Relaxed structures from a DFT study of Al on Sc's site in Sc2O3 (Ia-3)

They can include metastable forms and reference structures, such as a clean host or a free molecule. Learned potentials proposed many of the starting structures, and made any amorphous part.

A periodic cell (1 Al, 96 O and 63 Sc atoms, charge +1, net moment 1 μB), relaxed in DD-r2SCAN (23.5% exact exchange):
160
Lattice="0 9.7988 9.7988 -9.7988 -9.7988 0 0 -9.7988 9.7988" pbc="T T T"
O -1.524 -1.184 1.076
O -4.067 -3.22 1.303
O -6.05 -5.971 1.52
Sc -7.351 -7.357 2.443
Sc -0.346 0.005 2.442
Sc -4.571 -4.947 2.508
Sc -2.401 -2.445 2.499
O -8.636 -8.736 3.38
O -6.06 -3.84 3.398
O -3.721 -1.082 3.383
O -5.966 -8.285 3.731
O -3.827 -6.429 3.72
O -1.061 -1.524 3.736
O -8.284 -6.066 3.832
O -3.38 -3.746 3.841
O -1.511 1.158 3.834
Sc -9.796 -7.353 4.55
Sc -4.897 -2.45 4.559
Sc -7.348 -9.452 4.892
Sc -2.446 -5.25 4.92
Sc -7.352 -4.556 4.905
Sc -2.451 -0.34 4.911
Sc -4.899 -7.361 5.25
Sc -9.797 -12.256 5.257
O -8.288 -10.966 5.958
O -3.383 -8.645 5.966
O -6.409 -6.068 5.963
O -1.516 -3.735 5.973
O -3.387 1.177 5.971
O -8.73 -8.29 6.061
O -1.066 -6.413 6.069
O -5.966 -3.388 6.068
O -3.837 -1.501 6.066
O -1.065 3.381 6.072
O -8.634 -13.636 6.404
O -6.056 -8.739 6.405
O -3.74 -5.972 6.409
O -8.637 -3.836 6.411
O -1.164 -1.062 6.41
Sc -7.358 -12.253 7.333
Sc -9.45 -9.798 7.345
Sc -4.54 -9.799 7.337
Sc -7.342 -7.355 7.346
Sc -0.333 4.888 7.33
Sc -2.45 -7.351 7.356
Sc -5.25 -4.901 7.353
Sc -0.352 -4.899 7.357
Sc -7.351 -2.45 7.35
Sc -2.453 -2.444 7.357
Sc -4.557 0.007 7.356
Sc -2.455 2.455 7.35
O -8.637 -15.761 8.29
O -6.069 -10.859 8.273
O -1.169 -8.738 8.288
O -8.637 -5.977 8.283
O -3.74 -3.829 8.286
O -6.073 -1.065 8.285
O -1.162 1.082 8.285
O -8.733 -11.313 8.632
O -3.836 -8.296 8.639
O -5.968 -6.414 8.638
O -1.068 -3.383 8.639
O -8.76 -1.528 8.631
O -3.832 1.531 8.637
O -1.09 6.326 8.647
O -6.407 -13.533 8.715
O -3.389 -10.978 8.721
O -8.283 -8.641 8.735
O -1.516 -6.062 8.736
O -6.421 -3.736 8.742
O -3.392 -1.15 8.741
O -1.527 3.764 8.776
Sc -4.936 -12.223 9.386
Sc -9.786 -7.353 9.449
Sc -0.004 -7.351 9.449
Sc -4.904 -2.447 9.451
Al -2.302 5.113 9.688
Sc -7.356 -15.045 9.8
Sc -7.355 -10.145 9.795
Sc -2.456 -9.455 9.802
Sc -7.355 -5.249 9.798
Sc -2.452 -4.547 9.802
Sc -7.355 -0.348 9.801
Sc -2.449 0.365 9.799
Sc -4.901 -7.349 10.15
Sc 0 -2.446 10.15
Sc -4.885 2.495 10.137
Sc -0.034 7.334 10.117
O -6.397 1.173 10.845
O -3.334 3.956 10.793
O -8.28 -13.533 10.863
O -6.409 -8.648 10.87
O -3.39 -6.062 10.868
O -8.352 -3.741 10.856
O -1.511 -1.15 10.866
O -8.73 -16.21 10.959
O -5.934 -11.335 10.958
O -1.068 -8.294 10.96
O -8.738 -6.415 10.963
O -3.835 -3.381 10.963
O -5.973 -1.509 10.962
O -1.059 1.526 10.958
O -1.352 5.869 11.157
O -8.624 -10.862 11.313
O -3.734 -8.735 11.315
O -6.068 -5.963 11.31
O -1.161 -3.828 11.315
O -8.65 -1.072 11.3
O -3.728 1.147 11.308
Sc -9.449 -14.7 12.249
Sc -9.479 -4.913 12.23
Sc -4.553 -4.896 12.247
Sc -7.366 -2.446 12.243
Sc -2.45 -2.445 12.246
Sc -5.243 0.015 12.239
Sc -2.414 2.49 12.228
Sc -7.351 -12.254 12.255
Sc -5.24 -9.797 12.254
Sc -7.347 -7.35 12.25
Sc -2.451 -7.348 12.25
Sc -0.348 0.006 12.251
O -8.635 -8.731 13.189
O -1.161 -5.967 13.188
O -6.073 -3.831 13.184
O -3.735 -1.051 13.183
O -1.162 3.855 13.197
O -8.731 -13.186 13.535
O -5.96 -8.284 13.538
O -3.834 -6.408 13.541
O -8.764 -3.397 13.517
O -1.063 -1.503 13.542
O -6.403 -10.963 13.63
O -8.293 -6.055 13.619
O -3.387 -3.732 13.629
O -6.415 -1.161 13.621
O -1.52 1.181 13.619
Sc -4.901 -2.45 14.345
Sc -9.796 -7.348 14.353
Sc -7.348 -9.451 14.699
Sc -2.448 -5.245 14.692
Sc -7.347 -4.555 14.693
Sc -2.448 -0.354 14.699
Sc 0 -2.45 15.049
Sc -4.904 -7.341 15.05
O -8.29 -10.962 15.762
O -6.405 -6.054 15.779
O -1.518 -3.741 15.771
O -8.735 -8.285 15.861
O -5.939 -3.395 15.876
O -3.822 -1.544 15.873
O -6.064 -8.727 16.213
O -3.727 -5.937 16.227
O -1.169 -1.09 16.238
Sc -9.453 -9.799 17.149
Sc -7.356 -7.35 17.148
Sc -5.23 -4.917 17.18
Sc -2.426 -2.471 17.175
O -5.973 -6.407 18.437
O -3.647 -3.948 18.374
O -8.293 -8.64 18.53

A periodic cell (1 Al, 96 O and 63 Sc atoms), relaxed in DD-r2SCAN (23.5% exact exchange):
160
Lattice="0 9.7988 9.7988 -9.7988 -9.7988 0 0 -9.7988 9.7988" pbc="T T T"
O -3.837 -3.382 1.135
O -1.517 -1.16 1.077
O -6.063 -5.967 1.512
Sc -7.351 -7.351 2.449
Sc -4.549 -4.902 2.439
Sc -2.45 -2.451 2.447
Sc -0.351 0.002 2.452
O -8.639 -8.731 3.39
O -6.066 -3.837 3.385
O -3.737 -1.071 3.386
O -5.967 -8.288 3.737
O -3.837 -6.415 3.734
O -1.069 -1.517 3.738
O -8.288 -6.063 3.833
O -3.388 -3.74 3.822
O -1.514 1.166 3.837
Sc -4.903 -2.453 4.547
Sc -0.004 2.459 4.554
Sc -7.348 -9.45 4.902
Sc -2.453 -5.253 4.897
Sc -7.361 -4.548 4.898
Sc -2.451 -0.352 4.9
Sc -4.902 -7.361 5.251
Sc 0 -2.449 5.252
O -8.285 -10.961 5.971
O -3.383 -8.665 5.963
O -6.415 -6.065 5.963
O -1.517 -3.737 5.964
O -3.383 1.162 5.969
O -8.737 -8.283 6.066
O -1.072 -6.413 6.062
O -5.977 -3.387 6.06
O -3.836 -1.516 6.062
O -1.065 3.42 6.067
O -8.638 -13.63 6.417
O -6.053 -8.746 6.412
O -3.74 -5.977 6.413
O -8.665 -3.836 6.417
O -1.163 -1.064 6.416
Sc -4.507 -9.836 7.332
Sc -7.35 -7.349 7.35
Sc -5.253 -4.903 7.347
Sc -0.353 -4.9 7.349
Sc -7.353 -2.449 7.349
Sc -2.45 -2.45 7.35
Sc -2.449 2.453 7.349
Sc -7.346 -12.249 7.351
Sc -9.446 -9.796 7.353
Sc -2.451 -7.353 7.35
Sc -4.548 0 7.35
Sc -0.394 4.936 7.368
O -8.633 -15.761 8.286
O -6.034 -10.862 8.282
O -1.161 -8.723 8.283
O -8.646 -5.953 8.288
O -3.738 -3.836 8.283
O -6.062 -1.069 8.283
O -1.16 1.077 8.287
O -8.722 -11.311 8.64
O -3.275 -11.012 8.639
O -3.836 -8.319 8.633
O -5.963 -6.415 8.634
O -1.065 -3.383 8.638
O -8.723 -1.517 8.639
O -3.829 1.514 8.637
O -1.161 6.524 8.587
O -6.379 -13.532 8.735
O -8.284 -8.633 8.737
O -1.517 -6.061 8.731
O -6.414 -3.737 8.729
O -3.384 -1.162 8.736
O -1.518 3.765 8.736
Sc -9.797 -17.147 9.449
Sc -4.863 -12.231 9.406
Sc -9.797 -7.338 9.448
Sc -4.9 -2.45 9.447
Sc -7.34 -15.044 9.796
Sc -7.338 -10.15 9.802
Sc -2.438 -9.47 9.778
Sc -7.351 -5.248 9.798
Sc -2.45 -4.547 9.8
Sc -7.348 -0.35 9.802
Sc -2.447 0.353 9.802
Sc -2.468 5.293 9.762
Sc -4.897 -7.359 10.145
Sc -4.898 2.451 10.148
Sc -0.021 7.361 10.129
Sc -9.796 -12.245 10.153
O -8.284 -13.532 10.862
O -6.411 -8.635 10.867
O -3.386 -6.065 10.862
O -8.294 -3.732 10.855
O -1.513 -1.16 10.877
O -6.41 1.161 10.868
O -3.388 3.746 10.853
O -8.731 -16.208 10.96
O -5.953 -11.31 10.953
O -1.065 -8.288 10.958
O -8.732 -6.411 10.963
O -3.831 -3.383 10.961
O -5.963 -1.514 10.965
O -1.063 1.515 10.966
O -8.633 -10.862 11.315
O -3.733 -8.744 11.304
O -6.061 -5.968 11.309
O -1.163 -3.828 11.313
O -8.641 -1.064 11.31
O -3.734 1.063 11.315
O -1.167 5.963 11.279
Sc -7.35 -12.249 12.249
Sc -5.249 -9.801 12.248
Sc -2.45 -7.349 12.249
Sc -9.454 -4.896 12.24
Sc -4.55 -4.902 12.248
Sc -7.35 -2.45 12.249
Sc -2.45 2.45 12.249
Sc -9.451 -14.696 12.251
Sc -7.348 -7.347 12.251
Sc -2.451 -2.449 12.253
Sc -5.245 -0.003 12.259
Sc -0.352 0.002 12.261
O -8.636 -8.732 13.187
O -1.168 -5.955 13.194
O -6.059 -3.835 13.188
O -3.733 -1.064 13.219
O -1.166 3.837 13.184
O -8.746 -13.187 13.546
O -5.968 -8.289 13.538
O -3.836 -6.41 13.54
O -8.737 -3.386 13.533
O -6.415 -10.965 13.636
O -8.29 -6.06 13.631
O -3.383 -3.739 13.623
O -1.064 -1.518 13.565
O -6.405 -1.167 13.644
O -1.512 1.153 13.646
Sc -4.879 -2.462 14.37
Sc -0.002 2.448 14.35
Sc -7.359 -9.453 14.702
Sc -2.462 -5.229 14.72
Sc -7.351 -4.549 14.696
Sc -2.433 -0.393 14.736
Sc -4.902 -7.351 15.049
Sc -0.038 -2.467 15.092
O -8.32 -10.966 15.763
O -6.41 -6.058 15.763
O -8.744 -8.294 15.866
O -1.625 -3.687 15.859
O -5.976 -3.383 15.859
O -3.74 -1.625 15.911
O -6.066 -8.736 16.213
O -3.74 -5.976 16.216
O -1.213 -1.16 16.324
Sc -7.35 -7.349 17.149
Sc -5.229 -4.879 17.137
Al -2.45 -2.45 17.149
Sc -9.47 -9.82 17.16
O -3.687 -3.739 17.973
O -5.955 -6.405 18.431
O -8.289 -8.64 18.534

A periodic cell (1 Al, 96 O and 63 Sc atoms, charge -1, net moment 1 μB), relaxed in DD-r2SCAN (23.5% exact exchange):
160
Lattice="0 9.7988 9.7988 -9.7988 -9.7988 0 0 -9.7988 9.7988" pbc="T T T"
O -1.513 -1.155 1.056
O -3.834 -3.38 1.164
O -6.076 -5.951 1.507
Sc -7.373 -7.346 2.44
Sc -0.359 -0.003 2.442
Sc -4.552 -4.896 2.458
Sc -2.451 -2.451 2.451
O -8.666 -8.734 3.383
O -6.066 -3.83 3.389
O -3.735 -1.061 3.386
O -6.066 -8.218 3.747
O -1.066 -1.516 3.737
O -3.841 -6.368 3.761
O -8.307 -6.057 3.835
O -3.385 -3.73 3.848
O -1.525 1.159 3.828
Sc -0.003 2.449 4.547
Sc -4.9 -2.453 4.552
Sc -7.347 -9.431 4.897
Sc -2.467 -5.284 4.94
Sc -7.339 -4.565 4.91
Sc -2.45 -0.355 4.9
Sc -4.78 -7.471 5.234
Sc -9.796 -12.256 5.252
O -8.289 -10.962 5.966
O -6.391 -6.066 5.966
O -1.514 -3.757 5.963
O -3.383 1.161 5.965
O -8.723 -8.282 6.062
O -1.14 -6.508 6.117
O -5.954 -3.394 6.065
O -3.83 -1.514 6.063
O -1.065 3.383 6.066
O -3.2 -8.58 6.163
O -8.643 -13.641 6.412
O -6.02 -8.749 6.415
O -8.638 -3.831 6.414
O -1.161 -1.073 6.415
O -3.672 -6.067 6.521
Sc -7.343 -12.242 7.344
Sc -9.443 -9.797 7.349
Sc -7.325 -7.341 7.331
Sc -5.223 -4.944 7.339
Sc -0.389 -4.935 7.329
Sc -4.496 -9.758 7.376
Al -2.44 -7.346 7.368
Sc -7.35 -2.452 7.351
Sc -2.453 -2.455 7.353
Sc -4.547 -0.003 7.353
Sc -2.449 2.449 7.353
Sc -0.35 4.904 7.351
O -1.201 -8.64 8.205
O -8.663 -15.761 8.278
O -6.051 -10.854 8.293
O -8.636 -5.968 8.284
O -3.738 -3.827 8.275
O -6.063 -1.063 8.286
O -1.16 1.067 8.28
O -8.733 -11.316 8.631
O -3.74 -8.174 8.625
O -5.971 -6.42 8.642
O -1.621 -6.114 8.641
O -1.064 -3.419 8.628
O -8.738 -1.505 8.637
O -3.837 1.518 8.626
O -1.071 6.414 8.636
O -6.416 -13.53 8.733
O -3.379 -10.934 8.738
O -8.283 -8.638 8.73
O -6.409 -3.745 8.732
O -3.383 -1.164 8.729
O -1.516 3.737 8.736
Sc -4.897 -12.238 9.445
Sc -0.033 -7.334 9.409
Sc -4.907 -2.449 9.46
Sc 0 2.447 9.453
Sc -7.362 -15.045 9.799
Sc -7.346 -10.148 9.797
Sc -2.431 -9.404 9.77
Sc -7.35 -5.248 9.798
Sc -2.465 -4.576 9.772
Sc -7.338 -0.342 9.815
Sc -2.447 0.349 9.801
Sc -2.455 5.249 9.803
Sc -4.88 -7.341 10.137
Sc -0.001 -2.461 10.14
Sc -9.797 -2.447 10.147
Sc -4.905 2.453 10.149
O -8.763 -16.192 10.944
O -8.282 -13.53 10.866
O -6.405 -8.634 10.859
O -1.064 -8.28 10.943
O -3.381 -6.067 10.878
O -8.287 -3.735 10.869
O -3.833 -3.412 10.949
O -1.504 -1.176 10.851
O -6.41 1.176 10.871
O -3.396 3.738 10.878
O -5.963 -11.312 10.965
O -8.735 -6.412 10.967
O -5.965 -1.511 10.965
O -1.069 1.508 10.963
O -8.632 -10.867 11.306
O -3.734 -8.739 11.294
O -6.06 -5.964 11.312
O -1.16 -3.863 11.284
O -8.637 -1.063 11.315
O -3.733 1.067 11.273
O -1.166 5.963 11.315
Sc -9.454 -14.695 12.25
Sc -5.247 -9.798 12.244
Sc -4.547 -4.903 12.25
Sc -2.438 -2.472 12.245
Sc -7.331 -2.431 12.243
Sc -0.343 -0.005 12.248
Sc -7.353 -12.249 12.256
Sc -2.453 -7.353 12.25
Sc -7.349 -7.349 12.251
Sc -9.457 -4.902 12.261
Sc -5.199 0.073 12.349
Sc -2.491 2.411 12.297
O -3.738 -1.168 13.122
O -8.622 -8.737 13.185
O -1.17 -5.97 13.186
O -6.06 -3.83 13.186
O -1.167 3.838 13.227
O -8.736 -13.18 13.536
O -5.96 -8.285 13.536
O -3.835 -6.427 13.54
O -8.73 -3.384 13.537
O -1.073 -1.506 13.528
O -6.409 -10.959 13.633
O -8.287 -6.063 13.64
O -3.382 -3.765 13.635
O -6.406 -1.147 13.65
O -1.465 1.167 13.625
Sc -4.892 -2.449 14.34
Sc -0.016 2.443 14.372
Sc -7.349 -9.449 14.699
Sc -2.452 -5.258 14.702
Sc -7.351 -4.547 14.697
Sc -2.538 -0.268 14.651
Sc -0.017 -2.43 15.045
Sc -4.901 -7.351 15.055
O -8.288 -10.955 15.764
O -6.415 -6.063 15.767
O -1.52 -3.739 15.765
O -8.719 -8.282 15.862
O -5.964 -3.389 15.863
O -3.851 -1.473 15.854
O -6.06 -8.732 16.217
O -3.74 -5.967 16.218
O -1.164 -1.072 16.222
Sc -9.479 -9.784 17.136
Sc -2.445 -2.428 17.13
Sc -7.355 -7.353 17.152
Sc -5.253 -4.895 17.151
O -3.741 -3.821 18.083
O -5.977 -6.409 18.434
O -8.311 -8.63 18.54

The perfect supercell (96 O and 64 Sc atoms), relaxed in r2SCAN:
160
Lattice="0 9.8338 9.8338 -9.8338 -9.8338 0 0 -9.8338 9.8338" pbc="T T T"
O -1.52 -1.168 1.068
O -3.851 -3.397 1.169
O -6.086 -5.984 1.52
Sc -7.376 -7.375 2.459
Sc -4.564 -4.917 2.459
Sc -2.459 -2.458 2.459
Sc -0.354 0 2.459
O -8.666 -8.767 3.398
O -6.086 -3.85 3.398
O -3.749 -1.067 3.398
O -5.985 -8.315 3.749
O -3.851 -6.437 3.749
O -1.068 -1.52 3.749
O -8.315 -6.085 3.85
O -3.398 -3.748 3.85
O -1.52 1.168 3.85
Sc -4.918 -2.459 4.564
Sc -0.001 2.458 4.564
Sc -7.376 -9.481 4.917
Sc -2.459 -5.27 4.918
Sc -7.376 -4.564 4.917
Sc -2.459 -0.353 4.918
Sc -4.917 -7.375 5.271
Sc -0.001 -2.458 5.271
O -8.315 -11.002 5.985
O -3.398 -8.665 5.985
O -6.437 -6.085 5.984
O -1.52 -3.748 5.985
O -3.398 1.169 5.984
O -8.768 -8.314 6.086
O -1.068 -6.436 6.086
O -5.984 -3.397 6.086
O -3.85 -1.519 6.086
O -1.068 3.398 6.086
O -8.666 -13.683 6.437
O -6.086 -8.767 6.437
O -3.749 -5.984 6.437
O -8.666 -3.85 6.437
O -1.169 -1.067 6.437
Sc -7.376 -12.292 7.376
Sc -9.481 -9.834 7.376
Sc -4.564 -9.834 7.376
Sc -7.376 -7.375 7.376
Sc -2.459 -7.375 7.376
Sc -5.271 -4.917 7.376
Sc -0.354 -4.917 7.376
Sc -7.376 -2.459 7.376
Sc -2.459 -2.458 7.376
Sc -4.565 0 7.376
Sc -2.459 2.458 7.376
Sc -0.354 4.917 7.376
O -8.666 -15.818 8.315
O -6.086 -10.901 8.315
O -1.169 -8.767 8.315
O -8.666 -5.984 8.315
O -3.749 -3.85 8.315
O -6.086 -1.067 8.315
O -1.169 1.067 8.315
O -8.768 -11.353 8.666
O -3.85 -8.315 8.666
O -5.985 -6.437 8.666
O -1.068 -3.398 8.666
O -8.767 -1.52 8.666
O -3.85 1.519 8.666
O -1.068 6.436 8.666
O -6.437 -13.582 8.767
O -3.398 -11.002 8.767
O -8.315 -8.665 8.767
O -1.52 -6.085 8.767
O -6.437 -3.749 8.767
O -3.398 -1.169 8.767
O -1.52 3.748 8.767
Sc -4.917 -12.292 9.481
Sc -0.001 -7.376 9.481
Sc -4.918 -2.459 9.481
Sc -0.001 2.458 9.481
Sc -7.376 -15.104 9.835
Sc -7.376 -10.187 9.834
Sc -2.459 -9.481 9.834
Sc -7.376 -5.27 9.834
Sc -2.459 -4.564 9.834
Sc -7.376 -0.353 9.834
Sc -2.459 0.353 9.834
Sc -2.459 5.27 9.834
Sc -4.918 -7.375 10.188
Sc -0.001 -2.458 10.188
Sc -4.918 2.459 10.188
Sc -0.001 7.376 10.188
O -8.315 -13.582 10.901
O -6.437 -8.665 10.901
O -3.398 -6.085 10.901
O -8.315 -3.748 10.901
O -1.52 -1.168 10.901
O -6.437 1.169 10.901
O -3.398 3.748 10.902
O -8.767 -16.27 11.003
O -5.985 -11.353 11.003
O -1.068 -8.314 11.003
O -8.767 -6.436 11.003
O -3.851 -3.397 11.003
O -5.985 -1.519 11.003
O -1.068 1.52 11.003
O -8.666 -10.901 11.354
O -3.749 -8.767 11.354
O -6.086 -5.984 11.354
O -1.169 -3.849 11.354
O -8.666 -1.067 11.354
O -3.749 1.067 11.354
O -1.169 5.984 11.354
Sc -9.481 -14.751 12.293
Sc -7.376 -12.292 12.293
Sc -5.271 -9.834 12.293
Sc -7.376 -7.375 12.293
Sc -2.459 -7.375 12.293
Sc -9.481 -4.917 12.293
Sc -4.564 -4.917 12.293
Sc -7.376 -2.458 12.293
Sc -2.459 -2.458 12.293
Sc -5.271 0 12.293
Sc -0.354 0 12.293
Sc -2.459 2.458 12.293
O -8.666 -8.766 13.232
O -1.169 -5.984 13.232
O -6.086 -3.85 13.232
O -3.749 -1.067 13.232
O -1.169 3.85 13.232
O -8.767 -13.231 13.583
O -5.985 -8.315 13.583
O -3.851 -6.436 13.583
O -8.767 -3.398 13.583
O -1.068 -1.52 13.583
O -6.437 -11.002 13.684
O -8.315 -6.085 13.684
O -3.398 -3.748 13.684
O -6.437 -1.169 13.684
O -1.52 1.169 13.684
Sc -4.918 -2.459 14.398
Sc 0 2.458 14.398
Sc -7.376 -9.48 14.751
Sc -2.459 -5.27 14.751
Sc -7.376 -4.564 14.751
Sc -2.459 -0.353 14.752
Sc -4.917 -7.375 15.105
Sc -0.001 -2.458 15.105
O -8.315 -11.002 15.818
O -6.437 -6.085 15.819
O -1.52 -3.748 15.818
O -8.767 -8.314 15.92
O -5.984 -3.397 15.92
O -3.85 -1.519 15.92
O -6.086 -8.767 16.271
O -3.749 -5.984 16.271
O -1.169 -1.067 16.271
Sc -9.481 -9.834 17.21
Sc -7.376 -7.375 17.21
Sc -5.271 -4.917 17.21
Sc -2.459 -2.458 17.21
O -3.749 -3.85 18.149
O -5.984 -6.436 18.5
O -8.315 -8.665 18.601

A periodic cell (1 Al, 96 O and 63 Sc atoms, charge +1, net moment 1 μB), relaxed in r2SCAN:
160
Lattice="0 9.8338 9.8338 -9.8338 -9.8338 0 0 -9.8338 9.8338" pbc="T T T"
O -1.528 -1.188 1.075
O -4.058 -3.253 1.288
O -6.073 -5.987 1.524
Sc -7.377 -7.382 2.453
Sc -4.585 -4.941 2.502
Sc -2.431 -2.456 2.49
Sc -0.351 0.001 2.453
O -8.665 -8.77 3.392
O -6.088 -3.855 3.414
O -3.736 -1.077 3.399
O -5.985 -8.315 3.742
O -3.846 -6.445 3.727
O -1.069 -1.534 3.744
O -8.314 -6.089 3.848
O -3.395 -3.752 3.861
O -1.517 1.163 3.85
Sc -9.832 -7.38 4.565
Sc -4.916 -2.458 4.576
Sc -7.374 -9.485 4.91
Sc -2.459 -5.268 4.935
Sc -7.378 -4.573 4.925
Sc -2.459 -0.345 4.927
Sc -4.916 -7.385 5.267
Sc -0.001 -2.466 5.274
O -8.316 -11.007 5.978
O -3.395 -8.674 5.984
O -6.433 -6.092 5.984
O -1.522 -3.747 5.993
O -3.398 1.183 5.991
O -8.763 -8.319 6.085
O -1.069 -6.436 6.091
O -5.986 -3.4 6.094
O -3.853 -1.507 6.091
O -1.067 3.393 6.096
O -8.663 -13.686 6.428
O -6.08 -8.773 6.429
O -3.752 -5.991 6.432
O -8.667 -3.851 6.436
O -1.17 -1.064 6.434
Sc -7.381 -12.297 7.361
Sc -9.483 -9.834 7.37
Sc -4.556 -9.837 7.366
Sc -7.367 -7.38 7.371
Sc -2.459 -7.377 7.381
Sc -5.27 -4.918 7.381
Sc -0.355 -4.917 7.382
Sc -7.376 -2.458 7.378
Sc -2.462 -2.452 7.384
Sc -4.571 0.007 7.383
Sc -2.464 2.465 7.378
Sc -0.338 4.908 7.358
O -8.667 -15.815 8.319
O -6.09 -10.898 8.311
O -1.175 -8.771 8.317
O -8.666 -5.996 8.313
O -3.751 -3.845 8.315
O -6.096 -1.066 8.314
O -1.168 1.086 8.314
O -6.428 -13.582 8.749
O -8.766 -11.354 8.66
O -3.852 -8.327 8.668
O -5.987 -6.438 8.668
O -1.069 -3.394 8.669
O -8.794 -1.534 8.661
O -3.848 1.537 8.667
O -1.098 6.354 8.678
O -3.398 -11.022 8.753
O -8.312 -8.671 8.77
O -1.523 -6.086 8.769
O -6.444 -3.748 8.777
O -3.403 -1.156 8.776
O -1.534 3.78 8.812
Sc -4.937 -12.284 9.434
Sc -9.824 -7.376 9.482
Sc -0.005 -7.377 9.482
Sc -4.921 -2.455 9.484
Al -2.32 5.14 9.731
Sc -7.382 -15.1 9.835
Sc -7.382 -10.18 9.821
Sc -2.464 -9.489 9.835
Sc -7.382 -5.27 9.833
Sc -2.46 -4.561 9.837
Sc -7.381 -0.351 9.836
Sc -2.458 0.369 9.835
Sc -9.832 -12.289 10.187
Sc -4.917 -7.377 10.188
Sc -4.905 2.502 10.175
Sc -0.033 7.362 10.156
O -3.344 3.959 10.823
O -8.308 -13.58 10.902
O -6.431 -8.683 10.907
O -3.401 -6.086 10.904
O -8.38 -3.753 10.893
O -1.513 -1.155 10.902
O -6.421 1.179 10.883
O -8.763 -16.269 11.001
O -5.945 -11.381 11.008
O -1.07 -8.324 11.001
O -8.771 -6.438 11.005
O -3.85 -3.393 11.004
O -5.992 -1.515 11.003
O -1.061 1.533 11
O -1.347 5.885 11.2
O -8.678 -1.073 11.342
O -3.74 1.148 11.35
O -8.646 -10.898 11.353
O -3.746 -8.768 11.357
O -6.091 -5.986 11.351
O -1.166 -3.844 11.356
Sc -9.482 -14.754 12.293
Sc -7.381 -12.3 12.306
Sc -5.257 -9.827 12.306
Sc -7.375 -7.376 12.294
Sc -2.459 -7.375 12.294
Sc -9.513 -4.929 12.275
Sc -4.567 -4.914 12.291
Sc -7.392 -2.455 12.286
Sc -2.457 -2.454 12.29
Sc -5.264 0.015 12.283
Sc -0.35 0.008 12.294
Sc -2.427 2.5 12.276
O -8.665 -8.764 13.236
O -1.167 -5.986 13.235
O -6.096 -3.847 13.23
O -3.746 -1.052 13.228
O -1.168 3.871 13.245
O -8.766 -13.233 13.583
O -5.98 -8.312 13.586
O -3.85 -6.432 13.588
O -8.795 -3.408 13.564
O -1.063 -1.507 13.588
O -6.429 -11.003 13.684
O -8.322 -6.078 13.67
O -3.398 -3.744 13.679
O -6.438 -1.168 13.672
O -1.527 1.187 13.669
Sc -9.833 -7.373 14.404
Sc -4.918 -2.459 14.393
Sc -2.456 -5.265 14.744
Sc -7.375 -4.568 14.746
Sc -7.375 -9.482 14.754
Sc -2.459 -0.355 14.75
Sc -4.921 -7.368 15.106
Sc 0 -2.457 15.104
O -8.32 -11.002 15.818
O -6.43 -6.078 15.832
O -1.522 -3.751 15.823
O -8.77 -8.313 15.92
O -5.96 -3.406 15.932
O -3.838 -1.548 15.928
O -6.088 -8.761 16.271
O -3.739 -5.955 16.285
O -1.176 -1.09 16.295
Sc -9.485 -9.834 17.212
Sc -7.384 -7.377 17.21
Sc -5.255 -4.935 17.237
Sc -2.433 -2.474 17.231
O -3.66 -3.975 18.419
O -5.993 -6.433 18.5
O -8.323 -8.669 18.599
